Relaxed surfaces of TiMgSr2Cu2S6 (P21/c)

Miller indices refer to the conventional cell with roughly a = 6.7 Å, b = 9.5 Å, c = 7.6 Å, beta = 106.7°. A slab's termination, or an adsorbate's site, needn't be the most stable one. Unless it was free, the lattice is the bulk crystal's, which may come from another functional.

A (10-1) slab (8 Cu, 4 Mg, 24 S, 8 Sr and 4 Ti atoms), relaxed in r2SCAN+rVV10:
48
Lattice="8.5275 0 0 0 9.5097 0 0 0 26.2158" pbc="T T F"
Cu 3.946 7.14 8.128
S 1.771 6.934 8.18
Sr 7.377 7.065 8.335
S 5.065 8.996 8.488
S 4.869 5.209 8.656
Mg 2.671 0.024 9.124
S 0.071 4.243 9.051
Ti 2.536 4.854 9.186
S 0.041 0.399 9.255
Sr 6.183 2.33 9.313
S 3.159 2.479 9.251
Cu 0.952 2.348 9.949
Cu 1.602 7.169 10.462
Sr 4.952 7.209 11.101
S 7.889 7.18 11.158
S 2.524 5.308 11.436
Mg 8.427 4.75 11.598
S 2.48 8.974 11.562
Ti 8.484 0.087 11.651
S 6.113 0.534 11.861
S 5.965 4.262 12.038
S 0.707 2.349 12.234
Sr 3.657 2.378 12.232
Cu 7.025 2.385 12.758
Cu 7.511 7.14 13.458
Sr 2.352 7.133 13.984
S 5.301 7.104 13.982
S 0.043 9.017 14.178
S 8.423 5.289 14.355
Ti 6.051 4.842 14.565
Mg 6.109 9.505 14.618
S 3.528 4.219 14.654
S 3.484 0.553 14.78
S 6.647 2.425 15.058
Sr 1.056 2.454 15.115
Cu 4.406 2.414 15.754
Cu 5.056 7.103 16.267
Sr 8.353 7.085 16.903
Ti 3.472 0.099 17.03
S 5.967 5.153 16.96
S 2.849 7.234 16.965
Mg 3.337 4.779 17.091
S 5.937 8.998 17.165
S 1.139 0.454 17.56
S 0.943 4.241 17.728
Sr 7.159 2.31 17.881
S 4.238 2.179 18.036
Cu 2.062 2.385 18.088

A (120) slab (12 Cu, 6 Mg, 36 S, 12 Sr and 6 Ti atoms), relaxed in r2SCAN+rVV10:
72
Lattice="7.5735 0 0 -3.7736 15.8919 0 0 0 27.284" pbc="T T F"
Cu -1.9 12.03 7.944
Cu 1.921 12.032 7.951
S 3.798 10.851 8.107
S 0.012 10.998 8.371
S -1.798 14.2 8.419
S 1.828 14.198 8.441
S 0.147 6.743 9.206
S 3.654 6.706 9.202
Ti 0.009 13.186 9.492
Mg 3.794 12.996 9.743
S 0.117 3.465 9.801
Mg 5.689 5.107 9.82
Sr -1.903 9.3 9.81
Sr 1.926 9.289 9.824
S 3.689 3.454 9.901
Sr 1.902 1.116 10.033
Ti 1.889 5.198 9.962
Sr 5.68 1.226 10.137
S -1.825 12.026 11.197
S 1.859 11.995 11.225
S 0.024 15.17 11.192
S 3.791 15.235 11.257
Cu 0.026 6.803 11.461
Cu 3.769 6.797 11.458
Cu -1.914 14.182 11.945
Cu 1.94 14.158 11.959
S 1.895 5.678 12.232
S -0.081 8.932 12.246
S 3.874 8.934 12.232
S 5.682 5.782 12.31
S 1.789 1.667 13.041
S 5.773 1.688 13.054
Sr 3.816 11.875 13.447
Sr -0.001 11.954 13.514
Ti 0 0 13.642
Mg 3.787 0 13.642
Ti -1.887 7.946 13.642
Mg 1.9 7.946 13.642
Sr 3.801 3.938 13.77
Sr -0.016 4.017 13.837
S -1.973 14.204 14.23
S 2.011 14.225 14.243
S 3.881 6.96 15.038
S -1.882 10.11 14.974
S -0.074 6.958 15.052
S 1.904 10.213 15.052
Cu 1.86 1.734 15.325
Cu 5.714 1.71 15.339
Cu 0.031 9.095 15.826
Cu 3.774 9.088 15.823
S 0.009 0.657 16.027
S 3.776 0.722 16.092
S 1.941 3.896 16.059
S 5.625 3.866 16.087
Sr -1.88 14.665 17.147
Ti 1.911 10.694 17.322
Sr 1.898 14.776 17.251
S 0.111 12.438 17.383
Mg 0.005 2.896 17.541
Sr 1.874 6.603 17.46
Sr 5.703 6.592 17.474
Mg -1.889 10.785 17.465
S 3.683 12.427 17.483
Ti 3.791 2.706 17.792
S 3.653 9.149 18.078
S 0.146 9.186 18.082
S 1.972 1.694 18.843
S 5.598 1.692 18.865
S 3.788 4.894 18.913
S 0.002 5.04 19.177
Cu 1.878 3.86 19.333
Cu 5.7 3.862 19.34

A (12-1) slab (12 Cu, 6 Mg, 36 S, 12 Sr and 6 Ti atoms), relaxed in r2SCAN+rVV10 with the first 28 atoms held:
72
Lattice="8.5275 0 0 1.5501 14.7752 0 0 0 27.3486" pbc="T T F"
S 2.593 4.481 11.448
Cu 6.021 7.132 11.667
Cu 3.087 14.143 11.984
S 5.076 2.132 12.088
Sr 6.452 13.817 12.319
S 9.396 13.743 12.37
S 5.112 9.048 12.486
Mg 2.519 2.164 12.73
Ti 7.558 9.551 12.73
S 1.477 10.055 12.974
Sr 8.664 5.286 13.141
S 5.721 5.36 13.089
S 8.49 2.195 13.372
Cu 3.502 4.959 13.476
Cu 9.095 11.97 13.792
S 3.996 14.621 14.012
S 6.876 11.521 14.121
Sr 3.933 11.585 14.057
S 2.482 6.76 14.408
Ti 0 0 14.549
Mg 5.039 7.388 14.549
S 7.596 8.015 14.69
Sr 6.145 3.191 15.042
S 3.202 3.254 14.978
S 6.081 0.154 15.087
Cu 0.982 2.805 15.306
Cu 6.576 9.816 15.623
S 1.588 12.58 15.727
S 4.756 12.068 7.627
S 7.215 8.666 7.857
Sr 7.725 11.779 7.994
Cu 2.743 11.459 8.27
S 1.628 13.329 8.792
Mg 7.063 6.585 9.123
Ti 4.172 13.619 9.32
S 6.489 14.325 9.306
S 2.129 9.635 9.359
Sr 5.049 9.683 9.5
Cu 8.437 9.15 9.71
S 4.711 6.53 9.843
S 7.013 4.145 9.883
S 1.821 0.967 10.312
Cu 3.991 1.235 10.37
Sr 7.448 1.222 10.366
S 7.504 11.011 10.813
Mg 1.52 11.633 10.836
Ti 5.01 4.475 11.086
S 4.126 12.251 11.174
S 8.211 7.514 11.305
Sr 2.575 7.661 11.492
Sr 1.465 9.305 15.792
S 8.578 4.782 16.058
S 4.392 9.531 16.101
Mg 7.61 12.59 16.303
Ti 2.475 5.292 16.49
S 4.926 5.891 16.699
Sr 3.596 0.865 16.803
S 0.735 1.052 16.784
Cu 7.121 0.851 16.87
S 7.786 10.261 17.527
Cu 4.093 7.874 17.746
S 5.442 12.761 17.663
Sr 7.424 7.226 17.774
S 1.879 7.269 17.845
Ti 5.537 10.472 17.939
S 5.954 2.306 18.03
Mg 8.314 3.277 18.104
S 2.463 3.714 18.334
Cu 1.285 5.479 18.986
Sr 5.025 4.619 19.334
S 5.199 8.847 19.461
S 7.781 5.085 19.771

A (010) slab (16 Cu, 8 Mg, 48 S, 16 Sr and 8 Ti atoms), relaxed in r2SCAN+rVV10:
96
Lattice="7.5735 0 0 -3.7736 12.7325 0 0 0 34.4193" pbc="T T F"
Mg 1.909 5.538 8.009
Ti 0.024 12.002 8.017
S 1.809 10.723 8.224
S -1.779 10.762 8.202
S -0.006 4.278 8.267
S 3.812 4.255 8.286
S 3.804 0.746 9.742
Cu -0.052 5.893 9.897
Cu 3.852 5.878 9.917
Cu -1.937 12.234 9.928
Cu 1.974 12.206 9.95
S -0.012 0.813 10.047
S -1.889 7.219 10.005
S 1.906 7.158 9.957
Sr 1.878 3.062 10.238
Sr 5.716 3.212 10.178
Sr 3.808 9.363 10.274
Sr -0.004 9.327 10.406
S -1.965 11.074 11.926
S 1.974 11.079 11.943
S 3.702 4.721 11.972
S 0.099 4.761 11.972
Ti 7.522 0.027 12.323
Mg -1.885 6.47 12.39
Ti 1.918 6.258 12.454
Mg -0.008 12.689 12.478
S 1.809 1.622 12.935
S 5.736 1.667 12.892
S 0.129 8.028 13.032
S 3.665 8.023 12.986
S 3.8 11.826 14.748
Cu 1.917 0.368 14.848
Cu 5.697 0.381 14.775
Sr 3.782 3.199 14.791
S 1.897 5.447 14.807
Sr -1.888 9.568 14.783
Sr -0.002 3.191 14.851
S 5.679 5.448 14.881
Cu -0.016 6.72 14.885
Cu 3.794 6.732 14.852
Sr 1.91 9.562 14.932
S 0.02 11.815 14.871
S 1.979 1.69 16.691
S 5.579 1.655 16.663
S -0.093 8.018 16.731
S 3.899 8.034 16.708
Ti 3.757 0.017 17.225
Ti -1.857 6.35 17.195
Mg 3.781 12.729 17.164
Mg 1.919 6.37 17.255
S -0.079 4.677 17.728
S -1.781 11.081 17.689
S 1.801 11.065 17.712
S 3.895 4.712 17.756
S 3.795 0.918 19.538
S -1.893 7.284 19.548
Sr 3.79 9.536 19.487
Cu -1.858 12.378 19.535
S 0.003 0.919 19.612
Sr 1.902 3.175 19.568
Sr 5.691 3.167 19.629
Cu -0.017 5.998 19.571
Cu 3.777 5.985 19.645
Sr 0.014 9.53 19.636
Cu 1.906 12.367 19.568
S 1.9 7.272 19.671
S -2.003 11.071 21.387
S 2.035 11.076 21.433
S 0.091 4.744 21.484
S 3.737 4.699 21.527
Mg -1.865 6.41 21.941
Ti -0.018 0.109 21.965
Mg 0.012 12.628 22.03
Ti 1.952 6.34 22.097
S 1.801 1.606 22.447
S 5.772 1.645 22.447
S 0.091 8.025 22.493
S 3.726 8.02 22.477
Sr -1.87 9.772 24.013
Sr 1.892 9.736 24.146
Sr 3.758 3.155 24.241
Sr 0.022 3.304 24.181
S 1.912 5.553 24.373
S 0.016 11.88 24.415
Cu 1.952 0.474 24.522
Cu 5.622 0.489 24.502
Cu 0.063 6.865 24.491
Cu 3.726 6.893 24.47
S 3.794 11.941 24.463
S 5.67 5.62 24.677
S 5.661 2.111 26.133
S 1.906 2.088 26.152
S -0.094 8.337 26.217
S 3.891 8.375 26.195
Mg -0.009 0.829 26.411
Ti -1.898 7.097 26.403

A (10-1) slab (12 Cu, 6 Mg, 36 S, 12 Sr and 6 Ti atoms), relaxed in r2SCAN+rVV10 with the first 30 atoms held:
72
Lattice="8.5275 0 0 0 9.5097 0 0 0 31.8699" pbc="T T F"
S 0.682 2.332 12.307
Sr 3.625 2.324 12.397
Cu 6.99 2.37 12.862
Cu 7.545 7.125 13.354
Sr 2.383 7.079 13.819
S 5.326 7.087 13.909
S 0.038 8.998 14.132
S 8.454 5.266 14.293
Mg 6.008 0 14.521
Ti 6.008 4.755 14.521
S 3.562 4.244 14.75
S 3.451 0.512 14.911
S 6.69 2.423 15.134
Sr 1.106 2.431 15.224
Cu 4.471 2.385 15.689
Cu 5.026 7.139 16.181
Sr 8.391 7.185 16.646
S 2.807 7.178 16.736
S 6.046 5.267 16.959
S 5.935 8.999 17.12
Ti 3.489 0 17.348
Mg 3.489 4.755 17.348
S 1.042 0.511 17.577
S 0.932 4.243 17.738
S 4.171 2.332 17.961
Sr 7.114 2.324 18.051
Cu 1.952 2.37 18.516
Cu 2.506 7.125 19.008
Sr 5.871 7.079 19.473
S 0.287 7.087 19.563
S 1.771 6.894 8.147
Cu 3.943 7.121 8.102
Sr 7.379 7.038 8.29
S 5.062 8.982 8.458
S 4.876 5.187 8.636
Mg 2.667 0.025 9.102
S 0.074 4.223 9.086
Ti 2.54 4.816 9.182
S 0.044 0.409 9.261
Sr 6.166 2.321 9.348
S 3.16 2.462 9.336
Cu 0.94 2.339 10.021
Cu 1.613 7.148 10.425
Sr 4.968 7.225 11.047
S 7.897 7.167 11.096
S 2.548 5.293 11.419
S 2.479 8.967 11.526
Mg 8.439 4.735 11.645
Ti 8.494 0.073 11.661
S 6.099 0.539 11.873
S 5.944 4.227 12.069
S 3.553 8.982 19.801
S 3.398 5.294 19.997
Ti 1.003 4.828 20.209
Mg 1.058 9.49 20.225
S 7.018 4.212 20.344
S 6.949 0.538 20.451
S 1.6 2.412 20.773
Sr 4.529 2.47 20.823
Cu 7.884 2.393 21.445
Cu 0.029 7.093 21.848
Sr 3.331 7.075 22.522
S 6.336 7.216 22.534
S 0.925 5.163 22.609
Ti 6.957 0.061 22.687
Mg 6.83 4.78 22.768
S 0.895 8.978 22.784
S 4.62 0.432 23.234
S 4.435 4.227 23.412
Sr 2.117 2.284 23.58
S 7.726 2.139 23.723
Cu 5.554 2.366 23.768
